Relaxed structures from a DFT study of the reaction Si-C + H2O → Si-OH + H-C of one molecule with one Si-C bond in amorphous SiOCN with 11% H (modelled as Si40O40N18C10H14)

They can include metastable forms, forms that only their symmetry keeps from distorting, and reference structures, such as a clean host or a free molecule. Many lattices were held, and may come from another functional. Learned potentials proposed many of the starting structures, and made any amorphous part.

A cell of the film with the gas or its products, at a minimum along the reaction's path (10 C, 16 H, 18 N, 41 O and 40 Si atoms), relaxed in r2SCAN+rVV10:
125
Lattice="11.2097 -0.1051 0.1623 -0.1026 11.5566 -0.0833 0.1609 -0.0828 11.475" pbc="T T T"
H 6.305 1.841 0.083
Si 4.466 4.376 0.059
Si 5.189 7.085 0.091
H -0.007 6.304 0.2
C 6.199 0.759 0.267
O 0.048 1.276 0.258
H 1.545 6.354 0.283
O 10.326 9.07 0.351
Si 3.5 9.296 0.403
Si 0.586 9.864 0.352
O 0.78 5.783 0.455
Si 8.259 7.234 0.516
C 6.732 6.19 0.65
N 1.884 8.742 0.568
Si 7.969 0.356 0.855
Si 4.396 0.599 0.863
H 0.326 3.843 0.979
O 4.538 8.215 1.043
O 8.856 1.704 1.21
O 3.893 10.644 1.238
H 1.732 8.301 1.479
Si 10.446 1.72 1.688
N 0.066 3.29 1.8
N 4.89 4.277 1.802
O 0.547 10.44 1.902
O 8.937 7.193 1.958
O 4.119 1.715 2.076
O 7.827 10.963 2.103
Si 6.189 5.378 2.202
N 7.659 4.666 2.751
Si 4.542 3.045 3.012
Si 8.792 5.966 3.002
N 10.538 0.767 3.105
Si 0.037 4.165 3.226
O 10.18 5.244 3.184
O 5.834 6.506 3.356
Si 10.919 10.736 3.391
O 6.92 8.939 3.471
Si 7.945 10.195 3.522
O 5.998 2.813 3.744
O 1.206 5.09 3.849
H 0.793 7.965 3.773
N 9.59 9.654 3.784
O 8.464 2.112 3.854
Si 7.495 3.407 3.915
Si 6.72 7.542 4.276
Si 9.923 1.664 4.402
H 2.423 3.022 4.436
C 8.461 6.902 4.494
O 10.844 2.99 4.562
C 3.46 3.323 4.643
O 0.613 10.951 4.638
C 0.317 7.742 4.738
Si 9.722 8.251 4.844
O 7.465 11.072 4.833
H 3.866 2.464 5.212
Si 0.652 5.947 5.172
N 7.932 4.09 5.419
H 0.818 8.398 5.466
O 5.917 7.845 5.648
Si 8.754 5.587 5.697
N 9.847 0.657 5.78
O 4.161 5.992 5.924
Si 0.128 0.029 6.125
Si 3.23 4.654 6.092
N 10.415 5.285 6.107
Si 8.254 0.234 6.211
O 1.791 5.463 6.229
O 9.215 8.697 6.346
O 7.457 1.618 6.554
O 0.874 1.323 6.748
Si 4.891 7.208 6.726
Si 7.826 3.179 6.864
O 8.001 6.158 6.985
O 0.1 10.465 7.228
O 8.295 10.849 7.441
O 4.155 8.452 7.468
H 3.287 11.336 7.5
O 3.385 3.87 7.554
Si 10.56 4.516 7.637
H 1.614 7.665 7.72
Si 8.666 9.283 7.748
N 9.248 3.419 7.821
N 6.619 3.915 7.846
O 0.614 3.683 7.888
O 5.562 6.394 7.936
Si 6.94 5.591 8.048
Si 0.667 2.085 8.189
O 7.229 8.763 8.359
N 3.2 10.884 8.402
C 1.674 8.334 8.585
Si 0.336 9.598 8.646
O 10.607 5.752 8.73
Si 3.313 9.201 8.666
O 4.83 2.135 8.908
Si 3.375 2.935 8.922
N 2.127 1.738 8.981
C 9.842 8.733 9.104
Si 6.216 2.914 9.179
O 7.567 1.963 9.345
N 10.473 1.569 9.372
Si 9.075 2.647 9.381
C 7.804 6.219 9.49
Si 9.586 6.765 9.462
H 1.522 7.707 9.477
Si 7.085 7.894 9.717
Si 2.545 0.238 9.753
O 5.56 7.743 10.146
C 0.819 10.782 10.118
O 3.747 9.384 10.26
Si 10.734 0.37 10.61
N 6.057 3.935 10.555
H 6.325 0.248 10.725
C 3.166 3.601 10.673
N 8.868 3.81 10.673
H 2.421 4.404 10.708
Si 7.475 4.909 10.78
Si 9.317 9.455 10.762
O 3.502 0.668 11.048
H 9.729 4.264 10.98
N 9.112 11.148 10.981
O 9.738 6.556 11.112
N 7.912 8.561 11.144
H 2.705 2.743 11.162
O 4.223 5.876 11.365

A cell of the film after the reaction (10 C, 16 H, 18 N, 41 O and 40 Si atoms), relaxed in r2SCAN+rVV10:
125
Lattice="11.2097 -0.1051 0.1623 -0.1026 11.5566 -0.0833 0.1609 -0.0828 11.475" pbc="T T T"
O 4.044 5.941 0.035
H 6.292 1.838 0.211
Si 4.437 4.354 0.155
Si 5.184 7.053 0.219
O 0.052 1.137 0.344
C 6.16 0.757 0.38
O 10.351 9.004 0.438
Si 0.603 9.82 0.443
Si 8.257 7.175 0.611
N 2.013 8.807 0.619
Si 3.659 9.382 0.656
C 6.72 6.141 0.751
Si 7.936 0.296 0.927
Si 4.361 0.614 1.021
H 0.371 3.644 0.983
O 4.608 8.189 1.224
O 8.852 1.634 1.262
H 1.856 8.161 1.398
O 3.934 10.695 1.565
Si 10.433 1.616 1.748
N 0.074 3.187 1.841
N 4.853 4.254 1.901
O 0.532 10.352 2.018
O 8.883 7.183 2.074
O 4.051 1.744 2.198
O 7.778 10.897 2.171
Si 6.16 5.34 2.301
N 7.627 4.62 2.848
Si 4.486 3.057 3.131
O 10.176 5.198 3.11
Si 8.768 5.917 3.075
N 10.484 0.693 3.181
Si 11.191 3.989 3.413
O 5.794 6.444 3.474
H 0.346 7.51 3.458
Si 10.875 10.668 3.491
O 6.88 8.87 3.576
Si 7.889 10.139 3.598
O 8.358 2.039 3.88
O 5.933 2.81 3.867
O 1.162 4.978 3.9
N 9.532 9.605 3.872
Si 7.442 3.365 4.007
Si 9.814 1.613 4.437
Si 6.69 7.475 4.387
H 2.391 3.035 4.576
O 10.717 2.952 4.573
C 8.436 6.825 4.585
C 0.236 7.601 4.551
C 3.433 3.332 4.76
O 0.522 10.914 4.772
Si 9.682 8.188 4.906
H 0.972 8.349 4.861
O 7.394 11.034 4.889
Si 0.617 5.872 5.21
H 3.852 2.475 5.321
N 7.921 4.014 5.512
N 9.743 0.666 5.843
Si 8.731 5.519 5.792
O 5.919 7.783 5.776
O 4.089 6.024 6.088
Si 3.207 4.647 6.207
N 10.395 5.223 6.185
Si 8.168 0.182 6.281
O 1.742 5.399 6.28
Si 11.228 -0.017 6.372
O 9.231 8.626 6.433
O 7.376 1.561 6.658
O 0.816 1.38 6.777
H 0.263 8.166 6.837
Si 4.897 7.191 6.891
Si 7.804 3.11 6.963
H 1.947 8.69 6.966
O 7.984 6.09 7.082
C 1.087 8.328 7.533
O 8.203 10.763 7.482
O 11.032 10.587 7.591
O 3.362 3.828 7.652
Si 10.548 4.461 7.728
O 4.278 8.473 7.682
H 3.225 10.985 7.669
Si 8.639 9.219 7.826
N 9.238 3.351 7.91
O 0.604 3.649 8.034
N 6.61 3.852 7.953
H 1.328 7.386 8.008
O 5.551 6.309 8.059
Si 6.935 5.524 8.158
Si 0.656 2.039 8.279
O 7.207 8.686 8.451
Si 0.26 9.579 8.606
N 3.181 10.671 8.633
O 10.58 5.693 8.82
N 2.132 1.636 9.041
O 4.812 2.08 9.023
Si 3.355 2.873 9.004
Si 3.68 9.093 9.096
C 9.812 8.673 9.202
Si 6.201 2.859 9.288
N 10.47 1.525 9.482
O 7.554 1.911 9.458
Si 9.064 2.597 9.483
C 7.796 6.159 9.595
Si 9.58 6.706 9.58
O 2.715 7.866 9.568
Si 7.083 7.83 9.82
Si 2.527 0.153 9.88
O 5.547 7.677 10.247
C 0.808 10.678 10.174
H 2.426 7.908 10.506
O 4.192 9.665 10.593
Si 10.712 0.279 10.675
C 3.125 3.593 10.74
N 6.027 3.893 10.656
H 2.435 4.448 10.715
H 6.245 0.258 10.836
N 8.847 3.761 10.772
Si 7.453 4.858 10.884
Si 9.318 9.382 10.859
H 9.696 4.246 11.063
N 9.088 11.074 11.063
O 3.422 0.623 11.225
O 9.73 6.491 11.224
N 7.903 8.502 11.245
H 2.618 2.772 11.251

A cell of the film with the gas or its products, at a minimum along the reaction's path (10 C, 16 H, 18 N, 41 O and 40 Si atoms), relaxed in r2SCAN+rVV10:
125
Lattice="11.6475 0.0188 0.1176 0.0186 11.5256 -0.0268 0.1177 -0.0266 11.4698" pbc="T T T"
O 0.089 4.117 0.312
H 6.152 3.103 0.355
Si 7.375 5.03 0.408
N 4.028 5.785 0.373
Si 5.184 7.078 0.599
C 9.251 5.097 0.724
O 11.541 6.911 0.715
Si 7.993 7.796 0.738
O 7.396 9.295 0.699
O 0.029 0.781 0.87
Si 10.285 3.557 0.927
Si 8.049 10.784 0.936
N 6.792 6.561 0.998
H 3.655 8.889 1.003
N 6.529 3.667 1.126
Si 11.178 10.797 1.268
C 4.373 8.37 1.645
Si 3.353 5.12 1.826
O 1.739 5.259 1.797
N 9.577 10.48 1.809
Si 0.658 6.488 2.023
H 5.095 9.131 1.952
O 7.132 0.049 2.053
O 3.948 3.636 2.125
N 8.995 7.647 2.101
O 0.642 10.264 2.176
Si 9.331 5.984 2.379
Si 5.527 3.334 2.517
H 11.277 2.2 2.728
C 10.537 3.009 2.746
N 1.639 7.764 2.784
Si 9.457 9.102 2.877
Si 3.394 7.667 3.037
O 5.599 1.805 3.074
H 9.606 2.559 3.127
O 3.801 6.078 3.054
O 8.228 5.156 3.253
C 10.916 5.984 3.257
Si 0.786 9.166 3.339
Si 6.34 0.382 3.435
O 5.865 4.346 3.748
O 5.302 10.66 3.658
N 10.83 8.753 3.826
O 8.209 9.3 3.908
Si 11.039 4.328 4.031
H 1.752 3.985 4.338
Si 6.981 5.376 4.264
O 6.626 6.977 4.28
O 1.532 9.944 4.54
Si 10.612 7.244 4.625
N 3.836 8.328 4.551
H 8.439 0.314 4.699
N 0.891 4.274 4.793
Si 7.662 8.118 4.904
Si 4.888 9.678 4.903
C 7.402 0.54 4.989
H 7.392 1.589 5.323
O 10.012 4.439 5.327
N 9.046 7.077 5.382
O 0.127 6.892 5.583
O 7.458 4.966 5.782
O 2.579 6.12 5.829
Si 1.056 5.582 5.902
C 6.522 9.22 5.917
Si 3.292 7.553 6.034
Si 2.17 10.178 5.989
N 3.866 10.562 5.986
Si 8.994 5.438 6.119
Si 7.029 11.016 6.475
O 10.655 9.298 6.649
O 1.355 11.401 6.734
O 4.671 7.219 6.787
N 2.265 8.666 6.909
H 11.24 8.644 7.061
O 5.734 0.2 7.314
Si 5.894 8.166 7.28
H 3.579 2.023 7.398
O 0.613 5.212 7.413
H 10.12 9.632 7.385
Si 4.497 10.72 7.589
O 8.146 11.036 7.661
N 9.485 5.241 7.756
H 2.212 3.049 7.879
C 2.786 2.152 8.148
O 6.81 7.05 8.092
Si 1.762 0.578 8.205
N 5.259 9.328 8.339
H 8.864 5.713 8.417
Si 11.013 4.976 8.533
Si 2.263 9.124 8.57
C 3.044 10.853 8.733
O 9.464 1.431 8.869
O 0.705 9.239 8.982
O 4.625 5.755 9.071
Si 8.799 11.468 9.081
O 9.933 10.3 9.207
N 11.51 3.484 9.308
Si 6.139 6.326 9.41
C 0.39 0.591 9.541
H 7.242 4.286 9.586
O 3.14 8.229 9.627
Si 10.713 2.012 9.738
O 10.999 6.028 9.79
Si 4.703 8.777 9.84
Si 11.432 10.389 9.797
Si 3.461 2.333 9.885
O 2.163 4.956 10.064
N 7.115 5.123 10.158
O 4.384 3.585 10.255
Si 3.787 5.098 10.297
O 4.412 1.095 10.362
Si 3.672 11.191 10.42
Si 1.071 3.801 10.455
N 5.707 7.605 10.478
H 6.852 11.256 10.594
C 7.874 0.078 10.755
H 7.793 1.155 10.95
N 2.025 2.425 10.882
O 4.701 10.047 10.871
O 9.179 7.509 10.97
Si 1.261 0.919 11.156
Si 10.374 6.385 11.243
O 10.06 2.355 11.252
O 11.411 9.96 11.349
O 2.441 11.341 11.464

A cell of the film with the gas or its products, at a minimum along the reaction's path (10 C, 16 H, 18 N, 41 O and 40 Si atoms), relaxed in r2SCAN+rVV10:
125
Lattice="11.6475 0.0188 0.1176 0.0186 11.5256 -0.0268 0.1177 -0.0266 11.4698" pbc="T T T"
O 2.282 11.324 0.047
O 0.159 4.167 0.326
Si 7.468 5.079 0.346
H 6.275 3.118 0.377
N 4.152 5.843 0.361
O 11.647 6.95 0.643
Si 5.302 7.146 0.57
C 9.342 5.124 0.693
Si 8.127 7.811 0.737
O 7.493 9.291 0.696
Si 10.363 3.58 0.922
N 6.909 6.601 0.943
O 11.644 0.764 1.02
Si 8.079 10.783 1.026
N 6.634 3.741 1.109
H 4.38 9.319 1.304
Si 11.117 10.771 1.288
O 1.88 5.305 1.706
Si 3.482 5.219 1.82
C 4.692 8.4 1.794
Si 0.797 6.514 1.919
N 9.57 10.47 1.986
O 4.054 3.743 2.142
N 9.097 7.647 2.13
O 0.637 10.201 2.109
O 7.121 11.497 2.12
Si 9.463 5.974 2.358
H 5.58 8.67 2.383
Si 5.633 3.458 2.499
H 11.433 2.146 2.561
C 10.72 2.965 2.689
N 1.751 7.814 2.692
O 5.648 1.925 2.98
Si 3.488 7.758 3.033
Si 9.541 9.045 3.003
O 3.884 6.164 3.074
H 9.832 2.518 3.16
C 11.11 5.898 3.154
O 8.362 5.181 3.261
Si 0.864 9.168 3.311
Si 6.251 0.491 3.436
O 5.052 10.926 3.623
O 5.989 4.438 3.762
Si 11.345 4.236 3.934
N 10.959 8.659 3.879
H 2.088 4.003 4.242
O 8.446 9.083 4.227
Si 7.185 5.318 4.362
Si 10.942 7.074 4.542
O 1.469 10.022 4.543
N 3.782 8.481 4.553
N 1.212 4.261 4.689
O 6.933 6.918 4.705
H 8.291 0.421 4.804
Si 4.653 9.973 4.902
C 7.265 0.768 5.012
H 6.903 9.595 5.047
H 7.34 1.852 5.179
Si 8.214 7.816 5.228
O 10.349 4.177 5.255
N 9.502 6.728 5.401
O 0.51 6.855 5.443
O 7.765 4.691 5.762
Si 1.339 5.519 5.873
O 2.841 6.105 5.941
C 6.198 9.723 5.862
Si 2.03 10.219 6.039
N 3.648 10.77 6.034
Si 9.319 5.104 6.075
Si 3.367 7.644 6.055
Si 6.785 11.384 6.551
O 4.79 7.439 6.748
O 8.116 8.474 6.762
O 1.14 11.353 6.845
N 2.236 8.691 6.911
Si 6.053 8.389 7.198
O 0.73 5.142 7.333
O 5.475 0.496 7.409
H 3.543 1.987 7.444
H 8.635 7.982 7.42
Si 4.393 10.821 7.616
N 9.662 4.94 7.731
O 7.912 11.328 7.735
H 2.203 3.034 7.939
O 6.769 7.107 8.083
C 2.757 2.125 8.199
Si 1.691 0.565 8.263
N 5.311 9.476 8.324
H 8.889 5.159 8.364
Si 11.182 4.905 8.521
Si 2.211 9.113 8.582
C 2.964 10.838 8.781
O 9.477 1.514 8.893
O 9.89 10.364 9.038
Si 8.754 0.035 9.108
O 4.662 5.718 9.06
O 0.661 9.218 9.053
N 11.638 3.457 9.344
Si 6.149 6.363 9.37
O 3.175 8.198 9.538
C 0.356 0.577 9.6
H 7.08 4.254 9.612
O 11.088 6.022 9.722
Si 10.754 2.026 9.757
Si 4.718 8.8 9.771
Si 11.334 10.388 9.771
Si 3.477 2.295 9.934
O 2.24 4.937 10.108
N 7.156 5.147 10.104
O 4.415 3.547 10.305
Si 3.865 5.084 10.32
O 4.396 1.039 10.411
N 5.736 7.65 10.435
Si 1.159 3.779 10.505
Si 3.617 11.152 10.456
H 6.918 11.361 10.702
C 7.961 0.129 10.85
O 4.631 9.994 10.889
N 2.052 2.383 10.955
O 9.3 7.529 10.96
H 7.927 1.205 11.069
Si 1.241 0.89 11.202
Si 10.485 6.389 11.186
O 10.117 2.393 11.262
O 11.149 9.994 11.332

A cell of the film after the reaction (10 C, 16 H, 18 N, 41 O and 40 Si atoms), relaxed in r2SCAN+rVV10:
125
Lattice="11.6475 0.0188 0.1176 0.0186 11.5256 -0.0268 0.1177 -0.0266 11.4698" pbc="T T T"
O 2.274 11.324 0.049
O 0.162 4.165 0.325
Si 7.472 5.082 0.34
H 6.286 3.115 0.382
N 4.159 5.838 0.356
O 11.652 6.949 0.638
Si 5.305 7.146 0.565
C 9.345 5.127 0.688
Si 8.133 7.816 0.728
O 7.498 9.295 0.687
Si 10.362 3.583 0.92
N 6.915 6.606 0.933
O 11.639 0.767 1.021
Si 8.078 10.786 1.03
N 6.64 3.746 1.11
H 4.406 9.326 1.317
Si 11.114 10.774 1.29
O 1.885 5.304 1.7
Si 3.487 5.216 1.816
C 4.701 8.396 1.798
Si 0.8 6.512 1.915
N 9.568 10.474 1.99
O 4.061 3.742 2.142
N 9.103 7.652 2.121
O 0.635 10.201 2.107
O 7.116 11.492 2.126
Si 9.464 5.978 2.354
H 5.591 8.644 2.395
Si 5.641 3.465 2.503
H 11.413 2.138 2.563
C 10.71 2.967 2.685
N 1.753 7.814 2.687
O 5.663 1.932 2.991
Si 3.489 7.756 3.03
Si 9.54 9.044 3.003
C 11.111 5.896 3.148
O 3.885 6.163 3.07
H 9.814 2.533 3.156
O 8.358 5.197 3.259
Si 0.864 9.166 3.307
Si 6.254 0.491 3.445
O 5.054 10.927 3.635
O 5.991 4.451 3.763
Si 11.344 4.234 3.929
N 10.959 8.656 3.878
H 2.089 4 4.229
O 8.444 9.077 4.225
Si 7.188 5.327 4.37
Si 10.944 7.07 4.538
O 1.469 10.022 4.538
N 3.779 8.476 4.554
N 1.213 4.253 4.681
O 6.939 6.923 4.736
H 8.29 0.388 4.814
Si 4.651 9.967 4.907
C 7.27 0.755 5.02
H 6.902 9.583 5.055
H 7.365 1.837 5.186
Si 8.228 7.823 5.25
O 10.354 4.174 5.254
N 9.508 6.722 5.4
O 0.514 6.85 5.436
O 7.771 4.684 5.76
Si 1.339 5.51 5.865
O 2.839 6.098 5.934
C 6.199 9.712 5.871
Si 2.022 10.217 6.036
N 3.642 10.763 6.035
Si 9.324 5.1 6.074
Si 3.352 7.641 6.053
Si 6.78 11.379 6.561
O 4.767 7.439 6.762
O 8.169 8.507 6.767
O 1.133 11.352 6.841
N 2.22 8.689 6.908
Si 6.028 8.389 7.205
O 0.73 5.134 7.326
O 5.464 0.494 7.408
H 3.534 1.984 7.438
H 8.696 8.029 7.428
Si 4.381 10.822 7.619
N 9.664 4.935 7.73
O 7.898 11.334 7.751
H 2.198 3.032 7.937
O 6.77 7.119 8.072
C 2.751 2.122 8.194
Si 1.682 0.564 8.261
N 5.295 9.478 8.329
H 8.891 5.155 8.363
Si 11.184 4.902 8.518
Si 2.198 9.11 8.579
C 2.951 10.835 8.781
O 9.473 1.519 8.893
O 9.879 10.368 9.046
Si 8.747 0.041 9.117
O 4.668 5.715 9.054
O 0.648 9.217 9.052
N 11.64 3.457 9.344
Si 6.152 6.368 9.362
O 3.162 8.192 9.534
C 0.349 0.578 9.6
H 7.082 4.26 9.603
O 11.095 6.022 9.717
Si 10.751 2.028 9.756
Si 4.703 8.797 9.772
Si 11.326 10.389 9.773
Si 3.475 2.29 9.929
O 2.245 4.934 10.105
N 7.161 5.152 10.096
O 4.418 3.541 10.293
Si 3.872 5.08 10.314
O 4.39 1.031 10.406
N 5.731 7.651 10.429
Si 1.161 3.78 10.504
Si 3.605 11.149 10.457
H 6.915 11.376 10.713
C 7.958 0.141 10.86
O 4.612 9.986 10.894
N 2.053 2.381 10.953
O 9.306 7.531 10.951
H 7.929 1.216 11.081
Si 1.236 0.891 11.201
Si 10.49 6.391 11.18
O 10.115 2.396 11.261
O 11.145 9.995 11.334

A cell of the film with the gas or its products, at a minimum along the reaction's path (10 C, 16 H, 18 N, 41 O and 40 Si atoms), relaxed in r2SCAN+rVV10:
125
Lattice="11.8071 -0.0246 -0.1788 -0.0242 11.4162 0.0065 -0.1796 0.0069 11.4107" pbc="T T T"
O 10.522 7.351 -0.137
Si 9.987 10.1 -0.07
Si 5.162 6.179 -0.022
O 5.849 7.688 -0.038
C 0.675 0.771 0.082
C 2.189 3.46 0.07
Si 7.661 4.729 0.345
Si 8.966 7.523 0.308
C 3.278 6.557 0.377
Si 10.718 3.903 0.491
H 3.795 10.566 0.581
N 1.488 9.328 0.688
C 4.234 9.576 0.674
O 3.939 1.254 0.786
Si 1.221 2.312 1.131
N 6.066 5.064 1.057
Si 2.908 8.394 1.165
Si 2.585 5.084 1.322
C 9.127 4.291 1.398
H 5.091 9.62 1.358
N 10.79 9.989 1.447
Si 0.631 10.65 1.413
O 11.698 3.061 1.53
H 8.983 3.346 1.939
N 9.137 7.656 2.002
H 9.23 5.086 2.149
H 0.275 5.465 2.287
Si 3.801 1.629 2.355
O 2.253 2.208 2.424
Si 5.375 4.2 2.403
O 3.831 4.736 2.365
Si 10.411 8.704 2.533
O 5.095 2.584 2.558
C 1.301 5.52 2.647
H 8.293 7.79 2.555
O 2.669 8.06 2.737
O 1.202 11.089 2.881
O -0.022 7.926 2.952
Si 1.391 7.24 3.335
O 3.73 0.418 3.424
H 1.399 4.761 3.433
H 8.351 1.743 3.637
N 6.35 4.393 3.773
H 6.713 5.331 3.945
O 9.829 9.225 3.961
Si 2.272 0.046 4.121
H 9.248 3.2 4.061
H 3.45 4.667 4.069
C 8.565 2.439 4.463
H 1.718 2.338 4.637
O 10.309 0.229 4.918
O 1.528 7.52 4.941
O 2.476 10.067 4.94
Si 7.009 3.329 4.985
O 3.27 4.411 4.988
C 1.635 1.418 5.231
Si 10.37 10.058 5.227
H 0.559 1.231 5.321
H 3.832 4.977 5.539
Si 9.495 1.427 5.697
O 5.982 2.281 5.703
Si 1.532 8.98 5.669
O 0.054 9.617 5.734
H 8.806 7.567 5.777
O 7.451 4.408 6.085
H 0.715 6.207 6.144
N 8.029 7.078 6.212
O 9.418 9.717 6.494
O 10.615 2.213 6.588
O 9.906 5.028 6.636
O 8.429 0.685 6.686
Si 8.36 5.488 6.813
Si 2.279 1.889 6.933
N 0.717 5.574 6.936
O 3.843 1.49 7.001
N 6.747 9.74 6.965
O 5.527 7.306 7.149
Si 5.381 1.926 7.172
Si 6.979 8.035 7.184
O 2.004 8.68 7.163
Si 8.25 10.588 7.23
O 2.364 3.464 7.332
O 3.525 5.85 7.303
Si 2.162 5.024 7.636
Si 11.162 5.112 7.664
O 3.996 10.264 7.791
O 6.01 0.622 7.911
Si 11.444 2.084 7.987
N 1.129 1.241 8.123
O 5.722 3.176 8.148
Si 5.574 10.485 8.076
Si 4.545 6.672 8.288
O 7.935 5.346 8.368
Si 2.811 9.32 8.399
N -0.104 3.71 8.757
O 10.65 6.213 8.774
N 7.513 7.885 8.835
O 8.417 10.478 8.843
O 10.584 1.136 8.989
N 2.015 5.304 9.344
C 3.638 7.964 9.315
N 1.719 10.183 9.445
Si 7.257 6.335 9.463
Si 5.774 3.866 9.605
C 5.467 5.688 9.594
Si 1.565 0.474 9.658
Si 7.562 9.364 9.694
N 5.899 9.889 9.682
O 3.01 1.214 9.841
Si 0.926 4.23 10.141
Si 2.373 6.814 10.104
N 0.822 7.563 10.137
Si 11.255 6.54 10.246
O 10.993 9.779 10.223
O 4.672 3.126 10.526
O 7.16 3.706 10.505
Si 0.712 9.221 10.487
Si 10.569 1.224 10.61
Si 4.811 8.869 10.565
O 10.095 2.744 10.869
Si 3.397 2.298 10.976
N 11.561 5.026 11.004
N 7.951 6.227 11.024
N 8.414 9.121 11.144
O 9.409 0.244 11.158

A cell of the film with the gas or its products, at a minimum along the reaction's path (10 C, 16 H, 18 N, 41 O and 40 Si atoms), relaxed in r2SCAN+rVV10:
125
Lattice="11.8071 -0.0246 -0.1788 -0.0242 11.4162 0.0065 -0.1796 0.0069 11.4107" pbc="T T T"
O 10.512 7.317 -0.113
Si 9.983 10.062 -0.068
Si 5.153 6.14 0.003
O 5.838 7.651 -0.02
C 0.671 0.728 0.068
C 2.169 3.409 0.056
Si 8.952 7.495 0.32
Si 7.661 4.699 0.354
C 3.265 6.508 0.394
Si 10.722 3.862 0.496
H 3.785 10.527 0.601
N 1.488 9.297 0.658
C 4.225 9.537 0.694
O 3.955 1.218 0.767
Si 1.219 2.259 1.122
N 6.07 5.021 1.074
Si 2.89 8.357 1.172
Si 2.571 5.022 1.335
C 9.131 4.256 1.401
H 5.075 9.577 1.387
N 10.79 9.947 1.446
Si 0.628 10.604 1.396
O 11.696 3.006 1.531
H 8.982 3.311 1.941
N 9.115 7.636 2.014
H 9.238 5.051 2.152
Si 3.821 1.574 2.338
O 3.808 4.564 2.307
O 2.262 2.135 2.406
Si 5.357 4.124 2.392
H 0.292 5.291 2.455
Si 10.435 8.639 2.523
O 5.145 2.491 2.562
H 8.272 7.809 2.557
C 1.339 5.44 2.713
O 2.625 8.06 2.739
O -0.025 7.808 2.861
O 1.205 11.034 2.865
Si 1.399 7.18 3.348
O 3.741 0.364 3.409
H 1.587 4.721 3.502
H 8.313 1.714 3.635
N 6.256 4.36 3.814
H 6.58 5.311 3.991
O 9.916 9.153 3.98
H 9.204 3.176 4.055
Si 2.256 11.411 4.102
C 8.525 2.412 4.458
H 4.293 5.341 4.54
H 1.632 2.269 4.59
O 3.807 6.177 4.57
O 10.259 0.206 4.892
O 1.395 7.544 4.944
O 2.482 10.032 4.937
Si 6.974 3.299 4.994
C 1.628 1.36 5.207
Si 10.374 10.044 5.236
H 0.564 1.123 5.33
H 3.793 6.396 5.516
Si 9.464 1.402 5.689
O 5.946 2.255 5.718
H 8.757 7.535 5.737
Si 1.507 8.984 5.682
O 0.069 9.702 5.818
O 7.44 4.376 6.084
H 0.67 6.284 6.192
N 8.001 7.052 6.216
O 9.395 9.695 6.481
O 10.599 2.183 6.572
O 9.887 5.015 6.641
O 8.409 0.663 6.693
Si 8.337 5.465 6.814
Si 2.26 1.885 6.899
O 3.819 1.503 7.043
N 0.686 5.626 6.965
N 6.729 9.717 6.974
O 2.324 3.512 7.087
Si 5.369 1.903 7.198
O 5.503 7.289 7.171
Si 6.96 8.012 7.191
O 2.027 8.632 7.151
Si 8.234 10.562 7.231
O 3.499 5.856 7.312
Si 2.132 5.026 7.619
Si 11.135 5.115 7.674
O 3.986 10.239 7.801
O 5.99 0.596 7.929
Si 11.429 2.076 7.974
N 1.137 1.272 8.121
Si 5.562 10.456 8.092
O 5.73 3.156 8.159
Si 4.531 6.651 8.316
O 7.908 5.32 8.366
Si 2.803 9.286 8.399
N -0.111 3.703 8.737
O 10.606 6.186 8.804
N 7.501 7.858 8.84
O 8.404 10.451 8.844
O 10.588 1.113 8.978
N 2.023 5.248 9.338
C 3.622 7.938 9.338
N 1.687 10.157 9.411
Si 7.246 6.309 9.471
Si 1.558 0.449 9.643
Si 5.771 3.843 9.617
C 5.456 5.661 9.61
Si 7.553 9.336 9.699
N 5.888 9.856 9.695
O 3.012 1.169 9.834
Si 0.915 4.193 10.14
Si 2.365 6.767 10.117
N 0.812 7.517 10.13
O 10.978 9.733 10.213
Si 11.24 6.507 10.265
O 4.657 3.101 10.521
O 7.155 3.677 10.513
Si 0.7 9.183 10.467
Si 10.569 1.189 10.601
Si 4.802 8.837 10.586
O 10.101 2.712 10.863
Si 3.389 2.261 10.965
N 11.562 4.992 11.014
N 7.943 6.198 11.029
N 8.406 9.091 11.147
O 9.412 0.209 11.152
